Relaxed structures: P-3m1 Ba3MgNb2O9(11-20) on P42/mnm MnF2(110)

1 cell of Ba3MgNb2O9(11-20) on 3 of MnF2(110), with [0001] along [1-10]; the film is strained by −1.1% and −3.3% in the plane and +1.5% along its normal. The learned potential PET-MAD placed the film on the substrate, for up to three pairs of terminations. DFT then relaxed up to 6 Å on each side of the interface, with the rest of the substrate held and the rest of the film rigid, and the same atoms of each slab alone.

The interface (21 Ba, 72 F, 7 Mg, 36 Mn, 14 Nb and 63 O atoms), relaxed in r2SCAN+rVV10:
213
Lattice="0 6.8383 0 -9.869 0 0 0 0 56" pbc="T T F"
F -6.579 0 7.568
F -3.29 0 7.568
F 0 0 7.568
Mn -8.224 0 8.909
Mn -4.935 0 8.909
Mn -1.645 0 8.909
F -8.224 2.078 8.909
F -4.935 2.078 8.909
F -1.645 2.078 8.909
Mn -6.579 3.419 8.909
Mn -3.29 3.419 8.909
Mn 0 3.419 8.909
F -8.224 4.76 8.909
F -4.935 4.76 8.909
F -1.645 4.76 8.909
F -6.579 0 10.249
F -3.29 0 10.249
F 0 0 10.249
F -6.579 3.419 10.987
F -3.29 3.419 10.987
F 0 3.419 10.987
Mn -6.579 0 12.328
Mn -3.29 0 12.328
Mn 0 0 12.328
F -8.224 1.341 12.328
F -4.935 1.341 12.328
F -1.645 1.341 12.328
Mn -8.224 3.419 12.328
Mn -4.935 3.419 12.328
Mn -1.645 3.419 12.328
F -8.224 5.498 12.328
F -4.935 5.498 12.328
F -1.645 5.498 12.328
F -6.579 3.419 13.669
F -3.29 3.419 13.669
F 0 3.419 13.669
F -6.579 0 14.406
F -3.29 0 14.406
F 0 0 14.406
Mn -8.224 0 15.747
Mn -4.935 0 15.747
Mn -1.645 0 15.747
F -8.224 2.078 15.747
F -4.935 2.078 15.747
F -1.645 2.078 15.747
Mn -6.579 3.419 15.747
Mn -3.29 3.419 15.747
Mn 0 3.419 15.747
F -8.224 4.76 15.747
F -4.935 4.76 15.747
F -1.645 4.76 15.747
F -6.579 0 17.088
F -3.29 0 17.088
F 0 0 17.088
F -6.579 3.419 17.825
F -3.29 3.419 17.825
F 0 3.419 17.825
Mn -6.579 0 19.166
Mn -3.29 0 19.166
Mn 0 0 19.166
F -8.224 1.341 19.166
F -4.935 1.341 19.166
F -1.645 1.341 19.166
Mn -8.224 3.419 19.166
Mn -4.935 3.419 19.166
Mn -1.645 3.419 19.166
F -8.224 5.498 19.166
F -4.935 5.498 19.166
F -1.645 5.498 19.166
F -6.579 3.419 20.507
F -3.29 3.419 20.507
F 0 3.419 20.507
F -6.579 0 21.245
F -3.29 0 21.245
F 0 0 21.245
F -8.279 2.09 22.535
Mn -8.307 0.009 22.63
Mn -1.712 0.028 22.607
Mn -4.991 0.054 22.613
F -5.008 2.137 22.647
F -1.811 2.119 22.582
Mn -0.092 3.376 22.576
Mn -6.689 3.471 22.572
Mn -3.379 3.512 22.574
F -8.356 4.774 22.57
F -5.039 4.791 22.585
F -1.695 4.789 22.584
F -0.166 0.386 23.944
F -6.684 6.763 23.894
F -3.384 6.697 23.958
F -0.25 3.465 24.636
F -6.908 3.436 24.655
F -3.528 3.553 24.707
F -5.18 1.198 25.48
F -8.558 5.753 25.525
Mn -5.237 3.177 25.808
Mn -0.246 0.403 26.033
Mn -1.903 3.565 25.991
Mn -8.539 3.71 26.019
F -1.78 5.672 25.974
Mn -6.853 6.823 26.009
F -8.219 1.55 26.086
F -5.465 5.201 26.074
Mn -3.679 6.647 26.058
F -2.277 1.406 26.277
F -0.39 2.901 27.145
F -6.102 2.471 27.616
F -3.128 4.165 27.642
O -8.046 4.5 27.824
O -4.591 0.035 27.887
O -9.806 0.125 27.982
O -7.181 0.099 29
Ba -5.591 4.609 29.125
Nb -8.914 5.623 29.072
Ba -2.238 0.033 29.163
Nb -5.458 1.15 29.227
Ba -8.823 2.266 29.213
O -3.928 2.276 29.331
Mg -2.337 3.507 29.343
O -0.648 4.626 29.287
O -6.425 2.326 30.476
O -1.454 2.272 30.645
O -8.041 4.742 30.595
O -9.699 0.047 30.731
O -4.856 0.064 30.692
O -3.187 4.715 30.661
Ba -7.276 0.049 32.088
O -2.348 0.074 32.099
Nb -0.645 1.269 32.095
O -8.924 2.327 32.105
Ba -3.971 2.331 32.132
Mg -7.244 3.494 32.059
O -5.561 4.643 32.117
Ba -0.611 4.623 32.094
Nb -3.953 5.662 32.151
O -1.464 2.295 33.529
O -3.157 4.649 33.526
O -9.715 0.053 33.568
O -4.778 0.053 33.571
O -6.404 2.299 33.616
O -8.088 4.648 33.614
O -7.247 0.054 35.031
Ba -2.311 0.056 35.032
Nb -5.601 1.284 35.031
Ba -8.9 2.326 35.032
O -3.985 2.299 35.03
Mg -2.311 3.473 35.032
Ba -5.59 4.617 35.033
O -0.637 4.646 35.031
Nb -8.889 5.659 35.031
O -8.091 4.649 36.449
O -9.713 0.053 36.494
O -4.78 0.053 36.491
O -6.399 2.295 36.452
O -1.47 2.299 36.539
O -3.154 4.648 36.537
Ba -7.245 0.056 37.955
O -2.312 0.054 37.953
Nb -0.667 1.284 37.954
O -8.919 2.299 37.953
Ba -3.965 2.326 37.955
Mg -7.246 3.473 37.955
O -5.572 4.646 37.953
Ba -0.656 4.617 37.955
Nb -3.954 5.659 37.953
O -9.715 0.053 39.413
O -4.778 0.053 39.417
O -1.464 2.295 39.374
O -3.157 4.649 39.371
O -6.404 2.299 39.462
O -8.088 4.648 39.46
O -7.247 0.054 40.876
Ba -2.311 0.056 40.878
Nb -5.601 1.284 40.877
Ba -8.9 2.326 40.878
O -3.985 2.299 40.876
Mg -2.311 3.473 40.877
Ba -5.59 4.617 40.878
O -0.637 4.646 40.876
Nb -8.889 5.659 40.876
O -9.713 0.053 42.34
O -4.78 0.053 42.336
O -6.399 2.295 42.297
O -8.091 4.649 42.294
O -1.47 2.299 42.384
O -3.154 4.648 42.382
Ba -3.932 2.329 43.714
Ba -7.276 0.033 43.849
O -2.344 0.057 43.796
Nb -0.597 1.257 43.81
O -8.888 2.297 43.794
Mg -7.274 3.53 43.821
Ba -0.599 4.606 43.812
O -5.586 4.686 43.781
Nb -3.961 5.68 43.793
O -9.773 6.823 45.133
O -1.434 2.246 45.248
O -6.297 2.429 45.254
O -3.212 4.642 45.256
O -4.712 0.025 45.357
O -8.123 4.678 45.36
Mg -2.326 3.429 46.454
Ba -2.237 0.049 46.613
Nb -5.644 1.405 46.637
O -7.143 0.113 46.669
O -0.755 4.568 46.846
Ba -5.809 4.668 46.78
O -3.832 2.206 46.87
Nb -9 5.689 46.922
Ba -8.819 2.389 47.066
O -9.862 0.259 47.825
O -6.302 2.328 48.043
O -8.063 4.717 48.118

The strained slab of P-3m1 Ba3MgNb2O9(11-20) alone (21 Ba, 7 Mg, 14 Nb and 63 O atoms), relaxed in r2SCAN+rVV10:
105
Lattice="0 6.8383 0 -9.869 0 0 0 0 33.6" pbc="T T F"
O -8.686 4.698 6.657
O -0.546 0.395 6.83
O -5.277 0.1 6.867
O -4.67 2.646 7.77
Nb -9.603 5.826 7.758
Ba -2.863 0.255 7.884
O -7.821 0.354 7.944
Ba -6.366 4.793 7.899
O -1.397 4.767 7.901
Ba -9.512 2.501 7.978
Nb -6.081 1.27 8.059
Mg -3.03 3.694 8.257
O -7.068 2.603 9.219
O -8.78 4.963 9.398
O -3.869 4.967 9.434
O -2.192 2.455 9.464
O -0.578 0.236 9.556
O -5.418 0.41 9.583
Mg -7.909 3.72 10.819
Ba -7.952 0.255 10.86
Nb -1.301 1.455 10.903
O -9.586 2.527 10.87
Ba -1.241 4.829 10.885
O -6.224 4.893 10.896
O -3.005 0.273 10.967
Ba -4.629 2.564 10.99
Nb -4.595 5.889 10.973
O -2.124 2.507 12.339
O -3.817 4.861 12.336
O -5.438 0.265 12.382
O -0.506 0.264 12.378
O -7.064 2.51 12.427
O -8.748 4.86 12.425
O -7.907 0.266 13.841
Ba -2.97 0.268 13.842
Nb -6.261 1.496 13.842
Ba -9.559 2.538 13.843
O -4.644 2.511 13.841
Mg -2.971 3.685 13.842
Ba -6.25 4.829 13.843
O -1.297 4.858 13.841
Nb -9.549 5.871 13.841
O -5.44 0.264 15.301
O -0.504 0.265 15.305
O -7.059 2.507 15.262
O -2.13 2.51 15.349
O -8.751 4.861 15.259
O -3.813 4.86 15.347
Ba -7.905 0.268 16.765
O -2.972 0.266 16.764
Nb -1.327 1.496 16.765
O -9.579 2.511 16.763
Ba -4.625 2.538 16.765
Mg -7.905 3.685 16.765
Ba -1.316 4.829 16.766
O -6.232 4.858 16.764
Nb -4.614 5.871 16.764
O -5.438 0.265 18.227
O -0.506 0.264 18.224
O -2.124 2.507 18.185
O -3.817 4.861 18.182
O -7.064 2.51 18.272
O -8.748 4.86 18.27
O -7.907 0.266 19.687
Ba -2.97 0.268 19.688
Nb -6.261 1.496 19.687
Ba -9.559 2.538 19.688
O -4.644 2.511 19.686
Mg -2.971 3.685 19.688
Ba -6.25 4.829 19.689
O -1.297 4.858 19.687
Nb -9.549 5.871 19.687
O -5.44 0.264 21.147
O -7.059 2.507 21.108
O -8.751 4.861 21.105
O -0.504 0.265 21.15
O -2.13 2.51 21.195
O -3.813 4.86 21.193
Ba -4.591 2.541 22.524
O -3.004 0.269 22.607
Nb -1.257 1.469 22.62
O -9.548 2.509 22.605
Mg -7.934 3.742 22.631
Ba -1.259 4.818 22.622
O -6.246 4.898 22.591
Nb -4.621 5.892 22.603
Ba -7.936 0.245 22.66
O -0.564 0.196 23.944
O -2.094 2.458 24.059
O -6.957 2.641 24.065
O -3.872 4.854 24.067
O -5.372 0.237 24.168
O -8.783 4.89 24.17
Mg -2.986 3.64 25.264
Ba -2.897 0.261 25.424
Nb -6.304 1.617 25.447
O -7.803 0.325 25.479
Ba -6.469 4.88 25.591
O -4.492 2.418 25.68
O -1.415 4.78 25.657
Nb -9.659 5.901 25.732
Ba -9.479 2.601 25.877
O -0.653 0.47 26.636
O -6.962 2.539 26.854
O -8.723 4.929 26.928
